Relaxed structures from a DFT study of a neutral Ge atom on Al's site in clean AlN(11-20)

They can include metastable forms, forms that only their symmetry keeps from distorting, and reference structures, such as a clean host or a free molecule. Many lattices were held, and may come from another functional. Learned potentials proposed many of the starting structures, and made any amorphous part.

A slab (63 Al, 1 Ge, 16 H and 64 N atoms, net moment 1 μB), relaxed in r2SCAN+rVV10 with the first 32 atoms held:
144
Lattice="10.7519 0 0 0 9.9456 0 0 0 25" pbc="T T F"
H 1.041 1.994 6
H 6.417 1.994 6
H 4.335 4.48 6
H 9.71 4.48 6
H 1.041 6.966 6
H 6.417 6.966 6
H 4.335 9.453 6
H 9.71 9.453 6
H 4.064 2.213 6.469
H 9.44 2.213 6.469
H 1.312 4.699 6.469
H 6.688 4.699 6.469
H 4.064 7.186 6.469
H 9.44 7.186 6.469
H 1.312 9.672 6.469
H 6.688 9.672 6.469
Al 3.584 0 7.3
Al 8.96 0 7.3
N 3.584 1.898 7.3
N 8.96 1.898 7.3
Al 1.792 2.486 7.3
Al 7.168 2.486 7.3
N 1.792 4.385 7.3
N 7.168 4.385 7.3
Al 3.584 4.973 7.3
Al 8.96 4.973 7.3
N 3.584 6.871 7.3
N 8.96 6.871 7.3
Al 1.792 7.459 7.3
Al 7.168 7.459 7.3
N 1.792 9.357 7.3
N 7.168 9.357 7.3
Al 0.871 0.022 8.841
Al 6.248 0.022 8.842
Al 4.505 2.508 8.841
Al 9.88 2.508 8.842
Al 0.871 4.995 8.841
Al 6.248 4.994 8.843
Al 4.505 7.481 8.841
Al 9.88 7.481 8.841
N 0.911 1.911 8.864
N 6.287 1.911 8.864
N 4.465 4.397 8.863
N 9.841 4.397 8.864
N 0.911 6.883 8.863
N 6.287 6.883 8.863
N 4.465 9.37 8.863
N 9.841 9.37 8.864
Al 3.577 0.016 10.404
Al 8.953 0.015 10.405
N 3.591 1.913 10.388
N 8.967 1.912 10.389
Al 1.8 2.502 10.405
Al 7.176 2.502 10.406
N 1.786 4.399 10.388
N 7.162 4.399 10.39
Al 3.577 4.988 10.404
Al 8.952 4.988 10.406
N 3.59 6.885 10.386
N 8.966 6.885 10.388
Al 1.799 7.474 10.404
Al 7.176 7.474 10.404
N 1.786 9.372 10.387
N 7.162 9.372 10.388
Al 0.892 0.015 11.943
Al 6.269 0.016 11.944
Al 4.485 2.501 11.944
Al 9.86 2.501 11.946
Al 0.892 4.987 11.944
Al 6.27 4.987 11.949
Al 4.484 7.474 11.941
Al 9.859 7.473 11.944
N 0.9 1.913 11.952
N 6.277 1.914 11.954
N 4.478 4.399 11.95
N 9.852 4.399 11.954
N 0.899 6.885 11.951
N 6.275 6.885 11.95
N 4.477 9.372 11.951
N 9.853 9.371 11.953
Al 3.582 0.016 13.502
Al 8.958 0.015 13.505
N 3.586 1.913 13.495
N 8.962 1.912 13.498
Al 1.795 2.502 13.504
Al 7.171 2.504 13.508
N 1.793 4.399 13.495
N 7.166 4.401 13.506
Al 3.584 4.987 13.501
Al 8.958 4.987 13.508
N 3.584 6.886 13.49
N 8.961 6.885 13.496
Al 1.793 7.474 13.502
Al 7.17 7.473 13.5
N 1.791 9.372 13.494
N 7.167 9.371 13.495
Al 0.89 0.018 15.036
Al 6.269 0.015 15.037
Al 4.49 2.502 15.036
Al 9.863 2.501 15.041
N 4.475 4.4 15.048
Al 0.897 4.987 15.039
N 6.279 6.89 15.048
Al 4.486 7.48 15.028
Al 9.86 7.474 15.037
N 0.908 1.918 15.057
N 6.286 1.915 15.058
N 9.851 4.401 15.057
Al 6.262 4.993 15.058
N 0.903 6.888 15.051
N 4.471 9.379 15.053
N 9.846 9.375 15.057
Al 3.57 0.01 16.647
N 3.588 1.908 16.61
N 8.965 1.9 16.612
N 1.815 4.393 16.608
N 7.17 4.392 16.612
Al 3.599 4.992 16.631
N 3.577 6.877 16.587
N 8.96 6.872 16.61
Al 1.801 7.469 16.639
Al 7.18 7.455 16.629
N 7.167 9.35 16.606
N 1.792 9.364 16.602
Al 8.947 0.004 16.653
Al 1.809 2.497 16.65
Al 7.185 2.491 16.654
Al 8.958 4.977 16.654
Al 4.608 7.559 17.949
Al 0.738 0.108 17.965
Al 6.108 0.095 17.961
Al 4.649 2.594 17.964
Al 10.022 2.597 17.971
Al 0.756 5.086 17.963
Al 10.019 7.565 17.968
N 0.904 1.874 18.139
N 6.27 1.858 18.127
N 4.506 4.377 18.122
N 9.879 4.364 18.131
N 6.242 6.843 18.102
N 0.906 6.855 18.135
N 4.473 9.324 18.135
N 9.857 9.332 18.139
Ge 6.263 5.009 18.258

A slab (63 Al, 1 Ge, 16 H and 64 N atoms, net moment 1 μB), relaxed in r2SCAN+rVV10 with the first 32 atoms held:
144
Lattice="10.7519 0 0 0 9.9456 0 0 0 25" pbc="T T F"
H 1.041 1.994 6
H 6.417 1.994 6
H 4.335 4.48 6
H 9.71 4.48 6
H 1.041 6.966 6
H 6.417 6.966 6
H 4.335 9.453 6
H 9.71 9.453 6
H 4.064 2.213 6.469
H 9.44 2.213 6.469
H 1.312 4.699 6.469
H 6.688 4.699 6.469
H 4.064 7.186 6.469
H 9.44 7.186 6.469
H 1.312 9.672 6.469
H 6.688 9.672 6.469
Al 3.584 0 7.3
Al 8.96 0 7.3
N 3.584 1.898 7.3
N 8.96 1.898 7.3
Al 1.792 2.486 7.3
Al 7.168 2.486 7.3
N 1.792 4.385 7.3
N 7.168 4.385 7.3
Al 3.584 4.973 7.3
Al 8.96 4.973 7.3
N 3.584 6.871 7.3
N 8.96 6.871 7.3
Al 1.792 7.459 7.3
Al 7.168 7.459 7.3
N 1.792 9.357 7.3
N 7.168 9.357 7.3
Al 0.872 0.022 8.842
Al 6.247 0.022 8.841
Al 4.503 2.508 8.843
Al 9.881 2.508 8.841
Al 0.872 4.995 8.842
Al 6.247 4.995 8.841
Al 4.504 7.481 8.842
Al 9.881 7.481 8.841
N 0.911 1.91 8.864
N 6.286 1.91 8.864
N 4.465 4.397 8.863
N 9.841 4.397 8.863
N 0.911 6.883 8.863
N 6.287 6.883 8.863
N 4.464 9.37 8.864
N 9.841 9.37 8.864
Al 3.576 0.015 10.407
Al 8.952 0.015 10.405
N 3.591 1.912 10.39
N 8.966 1.912 10.388
Al 1.8 2.501 10.406
Al 7.174 2.501 10.404
N 1.785 4.398 10.388
N 7.161 4.398 10.387
Al 3.576 4.988 10.404
Al 8.952 4.988 10.404
N 3.59 6.885 10.387
N 8.966 6.885 10.387
Al 1.8 7.474 10.405
Al 7.175 7.474 10.404
N 1.785 9.371 10.389
N 7.161 9.372 10.388
Al 0.894 0.013 11.947
Al 6.265 0.011 11.943
Al 9.862 2.5 11.941
N 4.476 4.398 11.949
Al 0.893 4.986 11.946
Al 6.265 4.988 11.94
Al 4.481 7.473 11.945
Al 9.861 7.473 11.942
N 0.9 1.911 11.954
N 6.273 1.91 11.955
Al 4.479 2.501 11.952
N 9.852 4.397 11.951
N 0.899 6.884 11.952
N 6.275 6.885 11.951
N 4.475 9.371 11.953
N 9.852 9.372 11.952
Al 3.58 0.014 13.51
Al 8.958 0.012 13.504
N 3.591 1.911 13.505
N 8.957 1.912 13.494
Al 1.797 2.496 13.51
Al 7.176 2.508 13.487
N 1.789 4.394 13.495
N 7.166 4.399 13.495
Al 3.579 4.984 13.503
Al 8.959 4.99 13.501
N 3.584 6.882 13.493
N 8.961 6.886 13.492
Al 1.794 7.471 13.507
Al 7.17 7.473 13.501
N 1.789 9.369 13.498
N 7.165 9.372 13.495
Al 0.895 0.011 15.049
Al 9.869 2.506 15.022
N 4.471 4.397 15.045
Al 0.898 4.984 15.044
Al 6.246 4.998 15.02
Al 4.475 7.472 15.044
Al 9.865 7.474 15.034
Al 6.257 9.932 15.039
N 0.897 1.911 15.056
N 6.28 1.913 15.052
Al 4.45 2.503 15.085
N 9.845 4.399 15.051
N 0.904 6.885 15.054
N 6.281 6.889 15.054
N 4.467 9.372 15.056
N 9.844 9.377 15.057
N 3.585 1.901 16.626
N 8.923 1.905 16.6
N 1.789 4.379 16.607
N 7.171 4.374 16.596
Al 8.965 4.989 16.64
N 3.581 6.857 16.597
N 8.956 6.873 16.595
Al 7.179 7.471 16.649
N 1.789 9.351 16.616
N 7.164 9.367 16.606
Al 3.569 0.018 16.67
Al 1.814 2.481 16.663
Ge 7.129 2.49 16.657
Al 3.582 4.955 16.659
Al 1.808 7.456 16.655
Al 8.945 9.929 16.652
Al 0.734 0.094 17.979
Al 6.101 0.1 17.979
Al 9.993 2.602 17.98
Al 0.747 5.064 17.979
Al 6.099 5.07 17.982
Al 4.646 7.525 17.964
Al 10.01 7.553 17.97
N 0.848 1.863 18.11
N 6.259 1.887 18.124
N 4.491 4.364 18.122
N 9.843 4.367 18.133
N 0.89 6.835 18.136
N 6.3 6.833 18.13
N 4.494 9.289 18.119
N 9.846 9.321 18.137
Al 4.46 2.534 18.288

A slab (63 Al, 1 Ge, 16 H and 64 N atoms, net moment 1 μB), relaxed in r2SCAN+rVV10 with the first 32 atoms held:
144
Lattice="10.7519 0 0 0 9.9456 0 0 0 25" pbc="T T F"
H 1.041 1.994 6
H 6.417 1.994 6
H 4.335 4.48 6
H 9.71 4.48 6
H 1.041 6.966 6
H 6.417 6.966 6
H 4.335 9.453 6
H 9.71 9.453 6
H 4.064 2.213 6.469
H 9.44 2.213 6.469
H 1.312 4.699 6.469
H 6.688 4.699 6.469
H 4.064 7.186 6.469
H 9.44 7.186 6.469
H 1.312 9.672 6.469
H 6.688 9.672 6.469
Al 3.584 0 7.3
Al 8.96 0 7.3
N 3.584 1.898 7.3
N 8.96 1.898 7.3
Al 1.792 2.486 7.3
Al 7.168 2.486 7.3
N 1.792 4.385 7.3
N 7.168 4.385 7.3
Al 3.584 4.973 7.3
Al 8.96 4.973 7.3
N 3.584 6.871 7.3
N 8.96 6.871 7.3
Al 1.792 7.459 7.3
Al 7.168 7.459 7.3
N 1.792 9.357 7.3
N 7.168 9.357 7.3
Al 0.871 0.021 8.842
Al 6.247 0.021 8.841
Al 4.504 2.508 8.841
Al 9.88 2.508 8.842
Al 0.871 4.994 8.841
Al 6.247 4.994 8.841
Al 4.504 7.481 8.842
Al 9.881 7.481 8.841
N 0.911 1.91 8.863
N 6.287 1.91 8.865
N 4.465 4.397 8.864
N 9.841 4.396 8.863
N 0.911 6.883 8.863
N 6.287 6.883 8.864
N 4.465 9.37 8.864
N 9.84 9.37 8.864
Al 3.575 0.014 10.405
Al 8.953 0.015 10.406
N 3.591 1.912 10.388
N 8.966 1.912 10.39
Al 1.799 2.501 10.405
Al 7.176 2.5 10.405
N 1.786 4.398 10.387
N 7.161 4.397 10.388
Al 3.576 4.987 10.404
Al 8.953 4.987 10.404
N 3.591 6.884 10.388
N 8.966 6.885 10.387
Al 1.799 7.474 10.405
Al 7.176 7.474 10.404
N 1.785 9.371 10.388
N 7.161 9.371 10.388
Al 0.892 0.012 11.947
Al 6.267 0.011 11.944
Al 4.481 2.501 11.944
Al 9.861 2.499 11.948
N 9.852 4.397 11.949
Al 0.893 4.985 11.945
Al 6.267 4.988 11.942
Al 4.483 7.472 11.944
Al 9.861 7.473 11.944
N 0.9 1.91 11.951
N 6.273 1.91 11.957
N 4.477 4.398 11.952
N 0.9 6.884 11.951
N 6.276 6.885 11.953
N 4.476 9.37 11.954
N 9.852 9.371 11.953
Al 3.578 0.01 13.507
Al 8.962 0.016 13.509
N 3.586 1.909 13.495
N 8.962 1.913 13.501
Al 1.786 2.497 13.508
Al 7.184 2.504 13.489
N 1.791 4.395 13.494
N 7.167 4.396 13.496
Al 3.578 4.986 13.503
Al 8.963 4.986 13.503
N 3.586 6.883 13.496
N 8.962 6.883 13.492
Al 1.792 7.472 13.507
Al 7.175 7.471 13.502
N 1.79 9.369 13.498
N 7.166 9.371 13.496
Al 0.889 0.01 15.049
N 0.894 1.908 15.049
Al 4.452 2.506 15.042
N 9.846 4.396 15.046
Al 0.891 4.985 15.042
Al 6.258 4.995 15.023
Al 4.483 7.473 15.039
Al 9.862 7.471 15.04
Al 6.266 9.934 15.04
N 6.279 1.916 15.059
Al 9.865 2.503 15.062
N 4.475 4.4 15.055
N 0.906 6.886 15.054
N 6.284 6.885 15.057
N 4.471 9.376 15.059
N 9.844 9.372 15.054
N 3.555 1.9 16.597
N 8.938 1.9 16.614
N 1.802 4.383 16.593
N 7.168 4.37 16.612
Al 3.567 4.982 16.649
N 3.59 6.876 16.604
N 8.956 6.857 16.595
Al 7.192 7.46 16.649
N 1.788 9.36 16.615
N 7.17 9.355 16.604
Al 3.558 0.006 16.657
Al 1.748 2.492 16.664
Ge 7.193 2.482 16.652
Al 8.991 4.966 16.657
Al 1.803 7.465 16.656
Al 8.96 9.935 16.664
Al 0.721 0.121 17.986
Al 6.127 0.07 17.972
Al 4.579 2.593 17.954
Al 0.745 5.053 17.967
Al 6.115 5.079 18.001
Al 10.032 7.516 17.972
Al 4.633 7.565 17.969
N 0.855 1.886 18.132
N 6.231 1.863 18.084
N 4.484 4.357 18.137
N 9.864 4.376 18.129
N 0.927 6.824 18.14
N 6.272 6.845 18.13
N 4.483 9.337 18.146
N 9.866 9.28 18.115
Al 9.878 2.549 18.34

A slab (63 Al, 1 Ge, 16 H and 64 N atoms, net moment 1 μB), relaxed in r2SCAN+rVV10 with the first 32 atoms held:
144
Lattice="10.7519 0 0 0 9.9456 0 0 0 25" pbc="T T F"
H 1.041 1.994 6
H 6.417 1.994 6
H 4.335 4.48 6
H 9.71 4.48 6
H 1.041 6.966 6
H 6.417 6.966 6
H 4.335 9.453 6
H 9.71 9.453 6
H 4.064 2.213 6.469
H 9.44 2.213 6.469
H 1.312 4.699 6.469
H 6.688 4.699 6.469
H 4.064 7.186 6.469
H 9.44 7.186 6.469
H 1.312 9.672 6.469
H 6.688 9.672 6.469
Al 3.584 0 7.3
Al 8.96 0 7.3
N 3.584 1.898 7.3
N 8.96 1.898 7.3
Al 1.792 2.486 7.3
Al 7.168 2.486 7.3
N 1.792 4.385 7.3
N 7.168 4.385 7.3
Al 3.584 4.973 7.3
Al 8.96 4.973 7.3
N 3.584 6.871 7.3
N 8.96 6.871 7.3
Al 1.792 7.459 7.3
Al 7.168 7.459 7.3
N 1.792 9.357 7.3
N 7.168 9.357 7.3
Al 0.871 0.022 8.842
Al 6.247 0.023 8.841
Al 4.504 2.508 8.842
Al 9.881 2.508 8.842
Al 0.871 4.994 8.842
Al 6.247 4.994 8.841
Al 4.504 7.482 8.841
Al 9.881 7.481 8.841
N 0.911 1.911 8.863
N 6.287 1.912 8.864
N 4.465 4.397 8.864
N 9.84 4.397 8.864
N 0.911 6.883 8.863
N 6.287 6.882 8.863
N 4.465 9.37 8.863
N 9.84 9.37 8.863
Al 3.575 0.016 10.405
Al 8.953 0.015 10.406
N 3.591 1.913 10.388
N 8.967 1.912 10.388
Al 1.798 2.5 10.407
Al 7.177 2.499 10.406
N 1.784 4.398 10.388
N 7.162 4.398 10.393
Al 3.573 4.988 10.402
Al 8.954 4.989 10.406
N 3.59 6.885 10.387
N 8.966 6.885 10.387
Al 1.798 7.474 10.405
Al 7.177 7.476 10.402
N 1.785 9.371 10.387
N 7.161 9.372 10.388
Al 0.892 0.013 11.946
Al 6.266 0.013 11.945
Al 4.482 2.497 11.947
Al 9.86 2.496 11.948
N 4.477 4.397 11.95
Al 0.893 4.984 11.947
Al 6.257 4.994 11.932
N 6.274 6.884 11.95
Al 4.481 7.478 11.943
Al 9.861 7.473 11.945
N 0.9 1.912 11.952
N 6.277 1.914 11.953
N 9.848 4.396 11.954
N 0.899 6.882 11.95
N 4.476 9.373 11.95
N 9.851 9.37 11.952
Al 3.58 0.013 13.507
Al 8.959 0.011 13.51
N 3.587 1.913 13.498
N 8.96 1.911 13.497
Al 1.792 2.496 13.512
Al 7.17 2.477 13.512
N 1.798 4.395 13.496
N 7.158 4.399 13.506
Al 3.577 4.992 13.492
Al 8.978 4.989 13.514
N 3.586 6.883 13.492
N 8.958 6.881 13.494
Al 1.789 7.472 13.507
Al 7.179 7.479 13.489
N 1.791 9.369 13.493
N 7.163 9.367 13.496
Al 0.888 0.013 15.042
Al 6.268 0.015 15.049
N 4.494 4.397 15.046
Al 0.898 4.983 15.047
N 0.9 6.883 15.047
N 6.279 6.87 15.044
Al 4.462 7.482 15.047
Al 9.859 7.472 15.047
N 0.904 1.913 15.055
N 6.284 1.913 15.053
Al 4.487 2.47 15.054
Al 9.86 2.496 15.053
N 9.851 4.397 15.052
Ge 6.279 4.982 15.091
N 4.474 9.372 15.052
N 9.844 9.371 15.052
N 3.587 1.901 16.61
N 8.958 1.892 16.613
N 1.819 4.384 16.593
N 7.166 4.383 16.599
N 3.574 6.867 16.588
N 8.957 6.864 16.602
Al 1.8 7.462 16.646
N 7.165 9.341 16.593
N 1.787 9.355 16.597
Al 3.565 0.005 16.663
Al 1.809 2.489 16.659
Al 7.176 2.475 16.674
Al 3.601 4.984 16.696
Al 8.957 4.973 16.662
Al 7.177 7.452 16.691
Al 8.941 9.941 16.657
Al 0.737 0.091 17.97
Al 6.092 0.057 17.974
Al 4.648 2.608 17.99
Al 10.014 2.583 17.984
Al 0.767 5.071 17.964
Al 4.627 7.539 17.968
Al 10.007 7.543 17.982
N 6.252 1.82 18.113
N 0.896 1.858 18.135
N 4.507 4.371 18.141
N 9.892 4.35 18.112
N 0.901 6.841 18.13
N 6.253 6.852 18.123
N 4.446 9.308 18.139
N 9.855 9.314 18.133
Al 6.245 5.025 18.337

A slab (63 Al, 1 Ge, 16 H and 64 N atoms, net moment 1 μB), relaxed in r2SCAN+rVV10 with the first 32 atoms held:
144
Lattice="10.7519 0 0 0 9.9456 0 0 0 25" pbc="T T F"
H 1.041 1.994 6
H 6.417 1.994 6
H 4.335 4.48 6
H 9.71 4.48 6
H 1.041 6.966 6
H 6.417 6.966 6
H 4.335 9.453 6
H 9.71 9.453 6
H 4.064 2.213 6.469
H 9.44 2.213 6.469
H 1.312 4.699 6.469
H 6.688 4.699 6.469
H 4.064 7.186 6.469
H 9.44 7.186 6.469
H 1.312 9.672 6.469
H 6.688 9.672 6.469
Al 3.584 0 7.3
Al 8.96 0 7.3
N 3.584 1.898 7.3
N 8.96 1.898 7.3
Al 1.792 2.486 7.3
Al 7.168 2.486 7.3
N 1.792 4.385 7.3
N 7.168 4.385 7.3
Al 3.584 4.973 7.3
Al 8.96 4.973 7.3
N 3.584 6.871 7.3
N 8.96 6.871 7.3
Al 1.792 7.459 7.3
Al 7.168 7.459 7.3
N 1.792 9.357 7.3
N 7.168 9.357 7.3
Al 0.873 0.021 8.844
Al 6.246 0.019 8.842
Al 4.503 2.51 8.841
Al 9.885 2.508 8.839
Al 0.872 4.995 8.842
Al 6.246 4.997 8.839
Al 4.503 7.481 8.843
Al 9.882 7.482 8.841
N 0.913 1.91 8.863
N 6.286 1.91 8.869
N 4.466 4.397 8.863
N 9.841 4.396 8.862
N 0.912 6.884 8.863
N 6.287 6.885 8.864
N 4.465 9.37 8.863
N 9.84 9.371 8.863
Al 3.576 0.011 10.408
Al 8.956 0.013 10.408
N 3.597 1.91 10.389
N 8.967 1.912 10.388
Al 1.799 2.499 10.408
Al 7.19 2.509 10.389
N 1.787 4.396 10.385
N 7.162 4.398 10.388
Al 3.574 4.989 10.405
Al 8.956 4.993 10.404
N 3.592 6.885 10.387
N 8.967 6.888 10.385
Al 1.799 7.474 10.408
Al 7.178 7.475 10.406
N 1.786 9.372 10.387
N 7.161 9.375 10.389
Al 9.871 2.507 11.935
N 4.48 4.396 11.948
N 9.851 4.396 11.946
Al 0.898 4.987 11.948
Al 6.258 4.998 11.93
N 0.899 6.883 11.948
Al 9.862 7.472 11.948
Al 0.896 0.009 11.954
N 0.896 1.908 11.95
N 6.286 1.913 11.964
Al 4.459 2.507 11.952
N 6.279 6.884 11.953
Al 4.48 7.472 11.95
N 4.479 9.373 11.95
N 9.851 9.373 11.952
Al 6.269 9.93 11.953
Al 3.579 0.008 13.516
N 3.584 1.908 13.489
N 8.949 1.911 13.495
Al 1.786 2.497 13.515
Ge 7.176 2.498 13.523
N 1.793 4.394 13.487
N 7.169 4.383 13.492
Al 3.579 4.987 13.512
Al 8.989 4.993 13.513
N 3.587 6.882 13.49
N 8.958 6.879 13.489
Al 1.792 7.47 13.514
Al 7.174 7.472 13.515
N 1.793 9.366 13.494
N 7.167 9.371 13.497
Al 8.964 9.93 13.52
N 0.895 1.902 15.037
N 6.283 1.908 15.037
Al 4.453 2.501 15.05
N 4.48 4.393 15.042
N 9.848 4.389 15.038
Al 0.892 4.981 15.049
N 0.905 6.88 15.047
N 6.286 6.881 15.047
Al 4.486 7.47 15.045
Al 0.889 0.005 15.057
Al 9.87 2.498 15.122
Al 6.26 4.992 15.077
Al 9.863 7.467 15.057
N 4.475 9.372 15.053
N 9.845 9.365 15.05
Al 6.271 9.924 15.064
N 3.561 1.893 16.588
N 8.958 1.888 16.615
N 1.805 4.373 16.582
N 7.17 4.373 16.603
N 8.962 6.849 16.594
N 3.59 6.863 16.591
N 7.169 9.344 16.614
N 1.79 9.352 16.608
Al 8.956 0.009 16.682
Al 1.76 2.483 16.668
Al 7.216 2.485 16.706
Al 3.569 4.972 16.652
Al 8.969 4.951 16.667
Al 7.196 7.449 16.669
Al 1.808 7.458 16.66
Al 3.561 9.944 16.666
Al 0.729 0.117 17.992
Al 6.112 0.083 17.99
Al 4.595 2.584 17.966
Al 0.75 5.037 17.967
Al 6.128 5.049 17.996
Al 4.634 7.539 17.974
Al 10.039 7.504 17.975
N 0.876 1.881 18.135
N 6.215 1.853 18.097
N 4.477 4.355 18.13
N 9.872 4.362 18.119
N 0.935 6.808 18.135
N 6.27 6.822 18.133
N 4.477 9.306 18.136
N 9.879 9.267 18.11
Al 9.877 2.527 18.303

A slab (63 Al, 1 Ge, 16 H and 64 N atoms, net moment 1 μB), relaxed in r2SCAN+rVV10 with the first 32 atoms held:
144
Lattice="10.7519 0 0 0 9.9456 0 0 0 25" pbc="T T F"
H 1.041 1.994 6
H 6.417 1.994 6
H 4.335 4.48 6
H 9.71 4.48 6
H 1.041 6.966 6
H 6.417 6.966 6
H 4.335 9.453 6
H 9.71 9.453 6
H 4.064 2.213 6.469
H 9.44 2.213 6.469
H 1.312 4.699 6.469
H 6.688 4.699 6.469
H 4.064 7.186 6.469
H 9.44 7.186 6.469
H 1.312 9.672 6.469
H 6.688 9.672 6.469
Al 3.584 0 7.3
Al 8.96 0 7.3
N 3.584 1.898 7.3
N 8.96 1.898 7.3
Al 1.792 2.486 7.3
Al 7.168 2.486 7.3
N 1.792 4.385 7.3
N 7.168 4.385 7.3
Al 3.584 4.973 7.3
Al 8.96 4.973 7.3
N 3.584 6.871 7.3
N 8.96 6.871 7.3
Al 1.792 7.459 7.3
Al 7.168 7.459 7.3
N 1.792 9.357 7.3
N 7.168 9.357 7.3
Al 0.872 0.02 8.843
Al 6.246 0.019 8.841
Al 4.502 2.509 8.842
Al 9.884 2.508 8.84
Al 0.872 4.994 8.843
Al 6.246 4.997 8.84
Al 4.503 7.481 8.842
Al 9.882 7.481 8.841
N 0.913 1.909 8.864
N 6.286 1.91 8.869
N 4.465 4.396 8.863
N 9.84 4.396 8.864
N 0.911 6.883 8.862
N 6.287 6.884 8.863
N 4.465 9.37 8.862
N 9.84 9.371 8.863
Al 3.575 0.01 10.406
Al 8.955 0.011 10.407
N 3.596 1.909 10.39
N 8.967 1.911 10.389
Al 1.799 2.499 10.409
Al 7.189 2.509 10.39
N 1.785 4.395 10.386
N 7.162 4.398 10.389
Al 3.574 4.988 10.405
Al 8.955 4.992 10.407
N 3.591 6.884 10.385
N 8.967 6.886 10.385
Al 1.799 7.472 10.407
Al 7.177 7.473 10.404
N 1.785 9.37 10.386
N 7.161 9.374 10.387
Al 9.87 2.506 11.934
N 4.479 4.394 11.947
Al 6.257 4.997 11.935
N 0.898 6.881 11.947
N 6.277 6.883 11.948
Al 4.479 7.469 11.95
Al 9.861 7.469 11.948
N 4.479 9.371 11.948
Al 6.268 9.928 11.95
Al 0.895 0.006 11.95
N 0.895 1.906 11.954
N 6.286 1.912 11.964
Al 4.459 2.506 11.954
N 9.85 4.395 11.952
Al 0.897 4.985 11.951
N 9.851 9.371 11.951
Al 3.581 0.004 13.514
N 3.587 1.903 13.494
N 8.946 1.906 13.498
Al 1.792 2.496 13.516
Ge 7.169 2.508 13.523
N 1.795 4.39 13.488
N 7.165 4.386 13.497
Al 3.585 4.984 13.516
Al 8.983 4.993 13.521
N 3.585 6.88 13.487
N 8.957 6.879 13.49
Al 1.793 7.465 13.511
Al 7.168 7.465 13.513
N 1.791 9.364 13.49
N 7.167 9.366 13.49
Al 8.958 9.922 13.515
Al 0.89 0.002 15.045
N 0.9 1.903 15.048
N 6.293 1.901 15.037
N 4.481 4.385 15.04
N 9.853 4.389 15.049
N 0.899 6.876 15.043
N 6.281 6.874 15.035
Al 4.485 7.461 15.048
N 4.474 9.366 15.048
Al 4.464 2.5 15.057
Al 9.871 2.502 15.086
Al 0.901 4.976 15.051
Al 6.259 4.988 15.124
Al 9.859 7.459 15.057
N 9.845 9.365 15.051
Al 6.269 9.918 15.056
N 3.589 1.886 16.603
N 8.965 1.881 16.62
N 1.817 4.374 16.592
N 7.176 4.374 16.614
N 3.573 6.857 16.58
N 8.961 6.856 16.604
Al 1.805 7.451 16.647
N 1.788 9.346 16.592
N 7.17 9.329 16.592
Al 1.813 2.483 16.664
Al 7.197 2.508 16.711
Al 3.611 4.968 16.671
Al 8.938 4.961 16.679
Al 7.167 7.425 16.668
Al 3.566 9.937 16.662
Al 8.94 9.929 16.667
Al 6.089 0.03 17.971
Al 0.742 0.074 17.974
Al 4.644 2.604 17.989
Al 10.023 2.574 18
Al 0.777 5.067 17.967
Al 4.626 7.516 17.967
Al 10.004 7.53 17.989
N 0.903 1.841 18.135
N 6.239 1.795 18.089
N 9.907 4.341 18.115
N 4.504 4.365 18.134
N 0.904 6.838 18.13
N 6.258 6.846 18.121
N 4.441 9.288 18.136
N 9.858 9.304 18.136
Al 6.257 5.01 18.306
